Relaxed structures from a DFT study of an adatom of Sb on free-standing monolayer 2H-WSe2

They can include metastable forms and reference structures, such as a clean host or a free molecule. Learned potentials proposed many of the starting structures, and made any amorphous part.

A slab (SbSe72W36, charge -1), relaxed in r2SCAN+rVV10:
109
Lattice="19.7951 0 0 -9.8975 17.143 0 0 0 19" pbc="T T F"
Se 0 1.905 6.64
Se 3.312 1.898 6.603
Se 6.601 1.902 6.633
Se 9.898 1.902 6.639
Se 13.194 1.902 6.632
Se 16.484 1.899 6.603
Se -1.65 4.775 6.603
Se 1.651 4.775 6.603
Se 4.945 4.759 6.633
Se 8.248 4.76 6.634
Se 11.548 4.76 6.634
Se 14.851 4.759 6.633
Se -3.298 7.622 6.632
Se 0 7.615 6.641
Se 3.299 7.622 6.632
Se 6.598 7.619 6.633
Se 9.898 7.619 6.635
Se 13.198 7.619 6.634
Se -4.946 10.477 6.639
Se -1.648 10.477 6.639
Se 1.648 10.477 6.639
Se 4.947 10.477 6.639
Se 8.247 10.477 6.633
Se 11.549 10.477 6.633
Se -6.594 13.332 6.632
Se -3.297 13.334 6.639
Se 0 13.333 6.644
Se 3.298 13.334 6.639
Se 6.595 13.332 6.632
Se 9.898 13.338 6.633
Se -8.236 16.183 6.603
Se -4.952 16.192 6.641
Se -1.649 16.189 6.639
Se 1.65 16.189 6.639
Se 4.952 16.192 6.641
Se 8.237 16.182 6.602
W 3.278 0.012 8.29
W 6.6 0.002 8.301
W 13.195 0.002 8.301
W 16.518 0.012 8.29
W 4.941 2.845 8.29
W 14.854 2.845 8.29
W 1.69 2.88 8.265
W 8.246 2.857 8.3
W 11.55 2.857 8.3
W 18.106 2.88 8.265
W -3.285 5.713 8.29
W 0 5.69 8.29
W 3.285 5.713 8.29
W 6.599 5.714 8.296
W 9.898 5.712 8.298
W 13.197 5.714 8.296
W -4.947 8.569 8.3
W -1.652 8.571 8.301
W 1.653 8.571 8.3
W 4.948 8.569 8.299
W 8.247 8.572 8.298
W 11.549 8.572 8.298
W -6.599 11.43 8.3
W -3.296 11.43 8.304
W 0 11.427 8.306
W 3.297 11.43 8.304
W 6.6 11.43 8.299
W 9.898 11.429 8.295
W -8.241 14.298 8.29
W -4.95 14.283 8.301
W -1.651 14.286 8.306
W 1.651 14.286 8.306
W 4.951 14.283 8.301
W 8.242 14.298 8.29
W 0 17.14 8.304
W 9.898 17.097 8.264
Se 0 1.905 9.929
Se 3.28 1.912 9.967
Se 6.591 1.907 9.963
Se 9.898 1.906 9.964
Se 13.205 1.907 9.963
Se 16.516 1.912 9.967
Se -1.646 4.741 9.967
Se 1.647 4.741 9.967
Se 4.94 4.757 9.953
Se 8.245 4.762 9.963
Se 11.55 4.762 9.963
Se 14.856 4.756 9.953
Se -3.297 7.611 9.963
Se 0 7.601 9.956
Se 3.298 7.611 9.963
Se 6.598 7.616 9.963
Se 9.898 7.619 9.962
Se 13.198 7.616 9.963
Se -4.95 10.475 9.964
Se -1.649 10.472 9.97
Se 1.65 10.472 9.969
Se 4.951 10.475 9.964
Se 8.25 10.478 9.963
Se 11.546 10.478 9.963
Se -6.604 13.339 9.963
Se -3.302 13.335 9.97
Se 0 13.333 9.97
Se 3.303 13.335 9.969
Se 6.604 13.338 9.963
Se 9.898 13.344 9.953
Se -8.264 16.203 9.967
Se -4.964 16.199 9.956
Se -1.653 16.192 9.97
Se 1.653 16.192 9.97
Se 4.965 16.199 9.956
Se 8.265 16.203 9.967
Sb -0.002 1.905 12.398

A slab (SbSe72W36, charge -1, net moment 2 μB), relaxed in r2SCAN+rVV10:
109
Lattice="19.7951 0 0 -9.8975 17.143 0 0 0 19" pbc="T T F"
Se 0.014 1.897 6.447
Se 3.286 1.897 6.446
Se 6.596 1.905 6.441
Se 9.898 1.901 6.442
Se 13.197 1.901 6.442
Se 16.499 1.904 6.441
Se -1.647 4.759 6.441
Se 4.947 4.759 6.441
Se 8.247 4.761 6.441
Se 11.548 4.761 6.439
Se 14.848 4.761 6.441
Se -3.296 7.62 6.442
Se 3.296 7.613 6.45
Se 6.596 7.62 6.442
Se 9.897 7.619 6.439
Se 13.198 7.619 6.439
Se -4.946 10.477 6.442
Se -1.647 10.477 6.447
Se 1.65 10.476 6.449
Se 4.948 10.477 6.447
Se 8.246 10.477 6.442
Se 11.548 10.477 6.44
Se -6.599 13.336 6.44
Se -3.302 13.338 6.449
Se 0.001 13.333 6.448
Se 3.299 13.333 6.448
Se 6.602 13.338 6.449
Se 9.899 13.336 6.44
Se -8.247 16.207 6.445
Se -1.655 16.19 6.449
Se 1.65 16.188 6.447
Se 4.955 16.19 6.449
Se 1.65 4.75 6.457
Se 0.004 7.613 6.45
Se -4.959 16.197 6.456
Se 8.259 16.196 6.456
W 0.015 0.007 8.132
W 3.285 0.008 8.133
W 6.595 0.007 8.113
W 9.897 -0.001 8.11
W 13.198 -0.001 8.11
W 16.501 0.006 8.113
W 1.651 2.84 8.133
W -1.642 2.853 8.096
W 4.941 2.852 8.096
W 8.249 2.856 8.104
W 11.548 2.857 8.105
W 14.846 2.856 8.105
W -3.298 5.715 8.105
W -0.004 5.707 8.114
W 3.304 5.707 8.114
W 6.599 5.715 8.105
W 9.899 5.714 8.103
W 13.197 5.714 8.104
W -4.948 8.571 8.106
W -1.648 8.57 8.11
W 1.65 8.572 8.114
W 4.948 8.57 8.11
W 8.249 8.571 8.106
W 11.548 8.57 8.103
W -6.597 11.428 8.104
W -3.299 11.43 8.11
W 0.001 11.429 8.113
W 3.299 11.429 8.113
W 6.599 11.43 8.11
W 9.897 11.428 8.104
W -8.247 14.294 8.095
W -4.957 14.285 8.112
W -1.648 14.285 8.113
W 1.65 14.285 8.113
W 4.948 14.285 8.113
W 8.256 14.286 8.113
Se 0.014 1.897 9.815
Se 3.286 1.896 9.816
Se 6.593 1.912 9.773
Se 9.897 1.906 9.772
Se 13.198 1.906 9.772
Se 16.502 1.912 9.773
Se -1.653 4.753 9.774
Se 1.65 4.761 9.785
Se 4.953 4.753 9.773
Se 8.249 4.762 9.767
Se 11.548 4.763 9.77
Se 14.846 4.761 9.767
Se -3.3 7.617 9.772
Se -0.001 7.614 9.776
Se 3.301 7.614 9.776
Se 6.6 7.617 9.772
Se 9.9 7.618 9.769
Se 13.195 7.618 9.77
Se -4.95 10.476 9.772
Se -1.651 10.475 9.775
Se 1.65 10.477 9.78
Se 4.951 10.475 9.775
Se 8.251 10.476 9.772
Se 11.548 10.476 9.767
Se -6.608 13.334 9.773
Se -3.303 13.335 9.775
Se 0.001 13.333 9.779
Se 3.299 13.333 9.779
Se 6.604 13.335 9.775
Se 9.908 13.334 9.773
Se -8.247 16.206 9.815
Se -4.949 16.191 9.784
Se -1.653 16.193 9.775
Se 1.65 16.192 9.775
Se 4.953 16.193 9.775
Se 8.249 16.19 9.784
Sb 1.653 0.951 12.561

A slab (SbSe72W36, charge -1), relaxed in HSE06:
109
Lattice="19.7233 0 0 -9.8616 17.0809 0 0 0 19" pbc="T T F"
Se 0 1.898 6.634
Se 3.3 1.892 6.604
Se 6.577 1.895 6.634
Se 9.862 1.895 6.64
Se 13.146 1.895 6.633
Se 16.424 1.892 6.604
Se 4.927 4.742 6.634
Se 8.218 4.743 6.636
Se 11.505 4.743 6.635
Se 14.796 4.743 6.633
Se -1.645 4.759 6.603
Se 1.645 4.759 6.604
Se -3.287 7.596 6.633
Se 0 7.589 6.641
Se 3.286 7.595 6.634
Se 6.573 7.592 6.636
Se 9.861 7.592 6.638
Se 13.15 7.593 6.635
Se -4.929 10.44 6.641
Se -1.642 10.44 6.641
Se 1.642 10.439 6.641
Se 4.929 10.439 6.641
Se 8.217 10.439 6.636
Se 11.506 10.439 6.636
Se -6.571 13.284 6.634
Se -3.285 13.286 6.641
Se 0 13.285 6.645
Se 3.286 13.285 6.641
Se 6.571 13.284 6.634
Se 9.861 13.289 6.634
Se -8.206 16.124 6.604
Se -4.933 16.133 6.64
Se -1.643 16.13 6.641
Se 1.644 16.13 6.641
Se 4.934 16.133 6.641
Se 8.207 16.124 6.604
W 3.268 0.011 8.286
W 6.576 0.002 8.298
W 13.148 0.002 8.298
W 16.456 0.011 8.286
W 4.924 2.836 8.288
W 8.216 2.847 8.298
W 11.507 2.847 8.297
W 14.8 2.836 8.287
W 1.678 2.867 8.26
W 18.045 2.867 8.26
W -3.274 5.693 8.287
W 0 5.671 8.286
W 3.274 5.692 8.288
W 6.574 5.693 8.294
W 9.862 5.692 8.297
W 13.149 5.693 8.293
W -4.93 8.539 8.297
W -1.646 8.54 8.298
W 1.646 8.54 8.298
W 4.93 8.538 8.298
W 8.217 8.541 8.298
W 11.506 8.541 8.297
W -6.576 11.389 8.298
W -3.285 11.388 8.302
W 0 11.386 8.304
W 3.285 11.388 8.303
W 6.575 11.389 8.298
W 9.861 11.388 8.294
W -8.212 14.246 8.288
W -4.932 14.232 8.298
W -1.645 14.235 8.304
W 1.645 14.235 8.304
W 4.933 14.232 8.298
W 8.212 14.246 8.288
W 9.862 17.041 8.26
W 0 17.078 8.302
Se 0.001 1.897 9.926
Se 4.921 4.739 9.948
Se 14.802 4.739 9.947
Se 0 7.573 9.95
Se 9.862 13.296 9.948
Se -4.947 16.141 9.95
Se 4.947 16.142 9.95
Se 3.265 1.905 9.959
Se 6.566 1.9 9.957
Se 9.862 1.9 9.959
Se 13.157 1.9 9.957
Se 16.458 1.906 9.958
Se -1.64 4.722 9.958
Se 1.639 4.721 9.959
Se 8.215 4.745 9.958
Se 11.508 4.745 9.957
Se -3.285 7.583 9.957
Se 3.285 7.583 9.957
Se 6.573 7.588 9.958
Se 9.862 7.591 9.958
Se 13.15 7.589 9.957
Se -4.932 10.437 9.959
Se -1.644 10.434 9.964
Se 1.643 10.434 9.964
Se 4.932 10.437 9.96
Se 8.22 10.441 9.958
Se 11.503 10.441 9.958
Se -6.581 13.291 9.957
Se -3.291 13.287 9.964
Se 0 13.285 9.964
Se 3.291 13.287 9.964
Se 6.581 13.291 9.958
Se -8.236 16.148 9.958
Se -1.647 16.134 9.964
Se 1.648 16.134 9.964
Se 8.236 16.148 9.959
Sb 0.009 1.89 12.397

A slab (SbSe72W36, charge -1, net moment 2 μB), relaxed in HSE06:
109
Lattice="19.7233 0 0 -9.8616 17.0809 0 0 0 19" pbc="T T F"
Se 0.016 1.889 6.401
Se 3.272 1.889 6.4
Se 6.57 1.897 6.393
Se 9.86 1.895 6.392
Se 13.15 1.895 6.391
Se 16.441 1.897 6.392
Se -1.641 4.741 6.392
Se 1.644 4.73 6.408
Se 4.928 4.74 6.392
Se 8.216 4.743 6.39
Se 11.505 4.744 6.388
Se 14.794 4.744 6.39
Se -3.285 7.592 6.391
Se 0.003 7.585 6.398
Se 3.285 7.585 6.398
Se 6.572 7.591 6.391
Se 9.861 7.592 6.388
Se 13.15 7.592 6.388
Se -4.929 10.44 6.391
Se -1.643 10.439 6.395
Se 1.644 10.438 6.396
Se 4.93 10.439 6.395
Se 8.217 10.44 6.391
Se 11.505 10.44 6.39
Se -6.576 13.289 6.392
Se -3.291 13.291 6.399
Se -0.001 13.285 6.396
Se 3.288 13.285 6.396
Se 6.579 13.291 6.398
Se 9.864 13.29 6.392
Se -8.218 16.15 6.401
Se -4.943 16.139 6.409
Se -1.65 16.133 6.399
Se 1.643 16.131 6.395
Se 4.938 16.133 6.398
Se 8.23 16.139 6.409
W -1.635 2.842 8.045
W 4.922 2.841 8.046
W 9.862 5.694 8.049
W 13.148 5.694 8.049
W 11.505 8.54 8.049
W -8.218 14.244 8.046
W 0.014 0.008 8.084
W 3.273 0.008 8.085
W 6.571 0.007 8.061
W 9.861 -0.001 8.055
W 13.15 -0.001 8.055
W 16.439 0.006 8.06
W 1.644 2.83 8.084
W 8.218 2.846 8.051
W 11.505 2.846 8.051
W 14.793 2.846 8.051
W -3.287 5.693 8.051
W -0.004 5.687 8.06
W 3.292 5.688 8.06
W 6.574 5.693 8.051
W -4.931 8.54 8.051
W -1.643 8.54 8.055
W 1.644 8.54 8.058
W 4.93 8.54 8.054
W 8.218 8.54 8.051
W -6.574 11.387 8.051
W -3.287 11.388 8.055
W 0.001 11.387 8.057
W 3.287 11.387 8.057
W 6.575 11.388 8.054
W 9.862 11.387 8.051
W -4.938 14.233 8.061
W -1.643 14.234 8.059
W 1.644 14.233 8.057
W 4.931 14.234 8.058
W 8.225 14.233 8.06
Se 6.568 1.905 9.717
Se 9.86 1.899 9.714
Se 13.15 1.899 9.714
Se 16.442 1.905 9.717
Se -1.647 4.736 9.717
Se 1.644 4.747 9.728
Se 4.934 4.736 9.717
Se 8.219 4.745 9.71
Se 11.505 4.746 9.711
Se 14.792 4.745 9.71
Se -3.288 7.589 9.713
Se -0.001 7.588 9.717
Se 3.288 7.588 9.717
Se 6.575 7.59 9.713
Se 9.863 7.591 9.711
Se 13.148 7.591 9.711
Se -4.933 10.439 9.714
Se -1.645 10.437 9.716
Se 1.644 10.439 9.719
Se 4.932 10.437 9.715
Se 8.22 10.439 9.713
Se 11.505 10.438 9.71
Se -6.584 13.286 9.717
Se -3.291 13.286 9.718
Se 0.001 13.285 9.719
Se 3.287 13.285 9.719
Se 6.578 13.286 9.717
Se 9.871 13.286 9.717
Se -4.929 16.131 9.729
Se -1.646 16.135 9.718
Se 1.644 16.133 9.716
Se 4.933 16.134 9.717
Se 8.216 16.131 9.729
Se 0.013 1.89 9.764
Se 3.273 1.89 9.765
Se -8.218 16.147 9.764
Sb 1.647 0.949 12.612

A slab (SbSe72W36, charge -2, net moment 1 μB), relaxed in r2SCAN+rVV10:
109
Lattice="19.7951 0 0 -9.8975 17.143 0 0 0 19" pbc="T T F"
Se 0.001 1.904 6.64
Se 3.308 1.897 6.597
Se 6.6 1.901 6.621
Se 9.898 1.901 6.626
Se 13.197 1.901 6.622
Se 16.489 1.898 6.598
Se -1.649 4.771 6.596
Se 1.65 4.771 6.596
Se 4.944 4.757 6.62
Se 8.247 4.759 6.621
Se 11.549 4.759 6.621
Se 14.853 4.758 6.622
Se -3.296 7.618 6.623
Se 0.001 7.611 6.629
Se 3.297 7.618 6.622
Se 6.597 7.616 6.621
Se 9.898 7.617 6.623
Se 13.199 7.617 6.621
Se -4.946 10.476 6.624
Se -1.648 10.474 6.626
Se 1.649 10.474 6.626
Se 4.948 10.476 6.624
Se 8.247 10.475 6.62
Se 11.55 10.475 6.62
Se -6.596 13.332 6.621
Se -3.298 13.332 6.627
Se 0.001 13.332 6.631
Se 3.299 13.332 6.627
Se 6.597 13.331 6.621
Se 9.898 13.338 6.623
Se -8.239 16.184 6.593
Se -4.954 16.193 6.628
Se -1.65 16.188 6.626
Se 1.651 16.188 6.626
Se 4.955 16.193 6.629
Se 8.24 16.185 6.594
W 3.277 0.008 8.279
W 6.599 0 8.286
W 13.197 0 8.286
W 16.519 0.008 8.279
W 4.941 2.846 8.277
W 14.856 2.846 8.278
W 1.689 2.88 8.261
W 8.246 2.857 8.284
W 11.55 2.857 8.284
W 18.108 2.881 8.262
W -3.285 5.709 8.279
W 0 5.688 8.28
W 3.287 5.708 8.278
W 6.596 5.711 8.281
W 9.898 5.709 8.283
W 13.199 5.711 8.281
W -4.948 8.57 8.285
W -1.649 8.57 8.287
W 1.651 8.57 8.286
W 4.949 8.569 8.284
W 8.246 8.571 8.282
W 11.55 8.571 8.282
W -6.598 11.426 8.284
W -3.298 11.426 8.289
W 0.001 11.423 8.29
W 3.299 11.426 8.288
W 6.6 11.427 8.283
W 9.898 11.426 8.28
W -8.241 14.301 8.277
W -4.949 14.284 8.286
W -1.652 14.286 8.29
W 1.653 14.286 8.29
W 4.951 14.283 8.285
W 8.242 14.3 8.277
W 0 17.138 8.288
W 9.899 17.096 8.26
Se 0.001 1.903 9.924
Se 6.592 1.905 9.945
Se 9.898 1.905 9.946
Se 13.204 1.905 9.946
Se 4.942 4.756 9.939
Se 8.245 4.761 9.945
Se 11.55 4.761 9.945
Se 14.855 4.756 9.939
Se -3.297 7.611 9.945
Se 0.001 7.602 9.942
Se 3.298 7.61 9.945
Se 6.598 7.614 9.944
Se 9.898 7.618 9.942
Se 13.198 7.615 9.945
Se -4.95 10.474 9.947
Se 4.952 10.474 9.947
Se 8.25 10.476 9.944
Se 11.546 10.476 9.944
Se -6.603 13.336 9.944
Se 0.001 13.332 9.95
Se 6.605 13.335 9.945
Se 9.898 13.341 9.935
Se -4.963 16.198 9.941
Se 4.964 16.197 9.941
Se 3.284 1.909 9.954
Se 16.513 1.909 9.954
Se -1.647 4.744 9.957
Se 1.648 4.744 9.956
Se -1.65 10.471 9.952
Se 1.651 10.471 9.952
Se -3.302 13.332 9.951
Se 3.303 13.333 9.95
Se -8.261 16.199 9.956
Se -1.653 16.191 9.952
Se 1.654 16.191 9.951
Se 8.263 16.199 9.955
Sb 0.001 1.907 12.407

A slab (SbSe72W36, charge -2, net moment 1 μB), relaxed in r2SCAN+rVV10:
109
Lattice="19.7951 0 0 -9.8975 17.143 0 0 0 19" pbc="T T F"
Se -0.012 1.895 6.372
Se 3.294 1.902 6.364
Se 6.598 1.901 6.362
Se 9.899 1.901 6.362
Se 13.204 1.902 6.364
Se 16.51 1.895 6.373
Se -1.649 4.743 6.383
Se 1.648 4.755 6.364
Se 4.947 4.758 6.365
Se 8.249 4.758 6.36
Se 11.551 4.758 6.365
Se 14.85 4.755 6.364
Se -3.295 7.61 6.369
Se -0.003 7.61 6.369
Se 3.298 7.616 6.363
Se 6.599 7.617 6.359
Se 9.899 7.617 6.359
Se 13.2 7.616 6.363
Se -4.948 10.474 6.368
Se -1.649 10.472 6.368
Se 1.65 10.474 6.368
Se 4.948 10.476 6.363
Se 8.249 10.475 6.364
Se 11.549 10.476 6.363
Se -6.602 13.337 6.369
Se -3.299 13.332 6.367
Se 0.002 13.332 6.367
Se 3.305 13.337 6.369
Se 6.602 13.336 6.364
Se 9.896 13.336 6.364
Se -8.259 16.196 6.382
Se -4.956 16.189 6.371
Se -1.649 16.186 6.369
Se 1.658 16.189 6.371
Se 4.962 16.196 6.382
Se 8.249 16.203 6.373
W 3.296 0.006 8.034
W 6.597 0.001 8.027
W 9.901 0 8.027
W 13.201 0.006 8.034
W 4.949 2.85 8.025
W 11.549 2.85 8.025
W 1.642 2.85 8.022
W 8.249 2.854 8.024
W 14.856 2.85 8.022
W 0.007 5.707 8.033
W 3.297 5.713 8.024
W 6.601 5.714 8.022
W 9.896 5.714 8.022
W 13.201 5.713 8.024
W 16.491 5.707 8.034
W -4.946 8.564 8.027
W -1.649 8.567 8.031
W 1.649 8.564 8.027
W 4.95 8.568 8.024
W 8.249 8.565 8.022
W 11.547 8.568 8.024
W -6.6 11.43 8.027
W -3.296 11.429 8.029
W -0.001 11.429 8.029
W 3.302 11.429 8.027
W 6.598 11.429 8.024
W 9.9 11.429 8.024
W -4.948 14.282 8.031
W -1.649 14.279 8.029
W 1.651 14.282 8.031
W 4.957 14.282 8.034
W 8.249 14.293 8.021
W 11.541 14.281 8.034
W 16.512 0.007 8.056
W 19.78 0.008 8.056
W 18.147 2.834 8.056
Se -0.008 1.898 9.735
Se 3.295 1.909 9.693
Se 6.599 1.904 9.689
Se 9.899 1.904 9.689
Se 13.203 1.909 9.693
Se 16.505 1.898 9.734
Se -1.649 4.758 9.702
Se 1.654 4.753 9.693
Se 4.949 4.76 9.682
Se 8.249 4.76 9.685
Se 11.548 4.76 9.682
Se 14.843 4.753 9.693
Se -3.298 7.614 9.692
Se 0.001 7.614 9.692
Se 3.301 7.615 9.688
Se 6.6 7.616 9.686
Se 9.897 7.616 9.686
Se 13.197 7.615 9.688
Se -4.95 10.473 9.687
Se -1.649 10.473 9.692
Se 1.652 10.473 9.687
Se 4.951 10.474 9.687
Se 8.249 10.472 9.683
Se 11.547 10.474 9.687
Se -6.601 13.332 9.692
Se -3.298 13.331 9.694
Se 0.001 13.331 9.694
Se 3.303 13.332 9.692
Se 6.608 13.332 9.692
Se 9.89 13.332 9.692
Se -8.247 16.188 9.703
Se -4.951 16.191 9.691
Se -1.649 16.188 9.687
Se 1.653 16.191 9.691
Se 4.949 16.188 9.703
Se 8.249 16.197 9.734
Sb 18.149 0.952 12.641

A slab (SbSe72W36, charge -2, net moment 1 μB), relaxed in r2SCAN+rVV10:
109
Lattice="19.7951 0 0 -9.8975 17.143 0 0 0 19" pbc="T T F"
Se 0.001 1.904 6.64
Se 3.308 1.901 6.594
Se 6.598 1.904 6.619
Se 9.898 1.904 6.621
Se 13.197 1.904 6.619
Se 16.488 1.901 6.594
Se -1.648 4.772 6.595
Se 1.649 4.772 6.595
Se 4.943 4.759 6.62
Se 8.248 4.762 6.617
Se 11.548 4.762 6.617
Se 14.853 4.759 6.62
Se -3.298 7.621 6.619
Se 0.001 7.612 6.627
Se 3.299 7.621 6.619
Se 6.597 7.62 6.617
Se 9.898 7.62 6.619
Se 13.199 7.621 6.617
Se -4.947 10.478 6.621
Se -1.648 10.477 6.622
Se 1.649 10.477 6.622
Se 4.948 10.478 6.622
Se 8.248 10.48 6.617
Se 11.548 10.48 6.617
Se -6.596 13.336 6.619
Se -3.299 13.336 6.622
Se 0.001 13.334 6.626
Se 3.3 13.336 6.622
Se 6.597 13.336 6.618
Se 9.898 13.341 6.618
Se -8.239 16.187 6.594
Se -4.955 16.195 6.626
Se -1.65 16.191 6.622
Se 1.65 16.191 6.622
Se 4.956 16.195 6.626
Se 8.24 16.188 6.595
W 3.279 0.015 8.278
W 6.599 0.001 8.283
W 9.898 0.001 8.284
W 13.197 0.001 8.283
W 16.517 0.015 8.277
W 4.939 2.847 8.276
W 14.857 2.846 8.276
W 1.691 2.879 8.26
W 8.249 2.859 8.281
W 11.547 2.859 8.28
W 18.106 2.88 8.26
W -3.283 5.712 8.276
W 0 5.691 8.278
W 3.285 5.712 8.276
W 6.598 5.715 8.278
W 9.898 5.712 8.278
W 13.197 5.715 8.277
W -4.948 8.571 8.28
W -1.651 8.572 8.283
W 1.652 8.572 8.283
W 4.949 8.571 8.281
W 8.247 8.574 8.278
W 11.549 8.574 8.278
W -6.599 11.43 8.28
W -3.298 11.431 8.284
W 0 11.426 8.286
W 3.298 11.431 8.284
W 6.601 11.43 8.28
W 9.898 11.433 8.277
W -8.245 14.3 8.275
W -4.949 14.286 8.283
W -1.652 14.289 8.286
W 1.653 14.289 8.286
W 4.951 14.286 8.282
W 8.246 14.3 8.275
W 9.899 17.097 8.26
Se 0.001 1.904 9.924
Se 6.593 1.908 9.942
Se 9.898 1.907 9.943
Se 13.203 1.908 9.942
Se 4.942 4.758 9.935
Se 8.247 4.764 9.941
Se 11.549 4.764 9.941
Se 14.854 4.758 9.934
Se -3.298 7.614 9.942
Se 0.001 7.604 9.938
Se 3.299 7.614 9.943
Se 6.598 7.618 9.941
Se 9.898 7.62 9.939
Se 13.198 7.618 9.941
Se -4.95 10.476 9.942
Se -1.649 10.475 9.947
Se 1.65 10.474 9.947
Se 4.951 10.476 9.942
Se 8.251 10.48 9.941
Se 11.545 10.48 9.941
Se -6.602 13.339 9.942
Se -3.302 13.336 9.947
Se 0.001 13.334 9.945
Se 3.303 13.337 9.947
Se 6.603 13.339 9.942
Se 9.898 13.343 9.936
Se -4.962 16.199 9.939
Se -1.651 16.194 9.947
Se 1.652 16.194 9.947
Se 4.963 16.199 9.938
Se 3.285 1.913 9.955
Se 16.511 1.912 9.954
Se -1.647 4.746 9.953
Se 1.648 4.746 9.953
Se -8.261 16.202 9.954
Se 8.261 16.202 9.953
Sb 0.004 1.896 12.406

A slab (SbSe72W36, charge +1, net moment 2 μB), relaxed in HSE06:
109
Lattice="19.7233 0 0 -9.8616 17.0809 0 0 0 19" pbc="T T F"
Se 0.006 1.922 6.58
Se 3.289 1.916 6.581
Se 6.575 1.916 6.573
Se 9.861 1.916 6.573
Se 13.147 1.916 6.581
Se 16.43 1.922 6.58
Se -1.643 4.759 6.584
Se 1.646 4.764 6.577
Se 4.932 4.762 6.573
Se 8.218 4.762 6.572
Se 11.504 4.762 6.573
Se 14.79 4.764 6.577
Se -3.287 7.608 6.575
Se 0 7.608 6.575
Se 3.288 7.609 6.574
Se 6.575 7.608 6.573
Se 9.861 7.608 6.573
Se 13.149 7.609 6.574
Se -4.932 10.456 6.575
Se -1.643 10.456 6.574
Se 1.645 10.456 6.574
Se 4.931 10.453 6.577
Se 8.218 10.454 6.581
Se 11.506 10.453 6.577
Se -6.577 13.304 6.583
Se -3.288 13.303 6.574
Se 0.001 13.303 6.575
Se 3.29 13.304 6.583
Se 6.571 13.294 6.58
Se 9.865 13.294 6.58
Se -1.643 16.15 6.574
Se 8.218 16.149 6.63
Se -8.209 16.151 6.58
Se -4.928 16.151 6.577
Se 1.641 16.151 6.577
Se 4.922 16.151 6.58
W 3.295 0.016 8.245
W 6.577 0.02 8.237
W 9.86 0.02 8.237
W 13.141 0.016 8.245
W -1.643 2.859 8.248
W 1.647 2.871 8.245
W 4.935 2.867 8.238
W 8.218 2.865 8.235
W 11.501 2.867 8.238
W 14.79 2.871 8.245
W -3.29 5.712 8.24
W 0.003 5.712 8.24
W 3.29 5.712 8.237
W 6.575 5.711 8.235
W 9.861 5.711 8.235
W 13.146 5.712 8.237
W -4.931 8.558 8.237
W -1.643 8.557 8.236
W 1.644 8.558 8.237
W 4.932 8.555 8.237
W 8.218 8.553 8.238
W 11.504 8.555 8.237
W -6.575 11.401 8.24
W -3.288 11.405 8.236
W 0.001 11.405 8.236
W 3.288 11.401 8.24
W 6.57 11.398 8.245
W 9.867 11.398 8.245
W -8.223 14.254 8.248
W -4.928 14.254 8.24
W -1.643 14.252 8.237
W 1.641 14.254 8.24
W 4.936 14.254 8.248
W 0.045 0.043 8.25
W 16.391 0.043 8.25
W 8.218 14.2 8.25
Se 8.218 16.149 9.823
Se 0.011 1.936 9.915
Se 3.297 1.921 9.903
Se 6.578 1.917 9.9
Se 9.858 1.917 9.9
Se 13.139 1.921 9.903
Se 16.425 1.936 9.915
Se -1.643 4.769 9.902
Se 1.649 4.772 9.904
Se 4.934 4.764 9.9
Se 8.218 4.762 9.898
Se 11.502 4.764 9.9
Se 14.787 4.772 9.904
Se -3.287 7.612 9.9
Se 0 7.612 9.9
Se 3.287 7.609 9.899
Se 6.574 7.605 9.9
Se 9.862 7.605 9.9
Se 13.149 7.609 9.899
Se 4.925 10.446 9.903
Se 8.218 10.445 9.903
Se 11.511 10.446 9.903
Se -4.928 10.454 9.9
Se -1.643 10.456 9.898
Se 1.641 10.454 9.9
Se -6.569 13.299 9.901
Se -3.285 13.301 9.9
Se -0.002 13.301 9.9
Se 3.282 13.299 9.901
Se 6.562 13.283 9.915
Se 9.875 13.283 9.915
Se -8.194 16.148 9.915
Se -4.919 16.149 9.903
Se -1.644 16.149 9.899
Se 1.632 16.149 9.904
Se 4.907 16.148 9.915
Sb 8.216 16.15 12.428
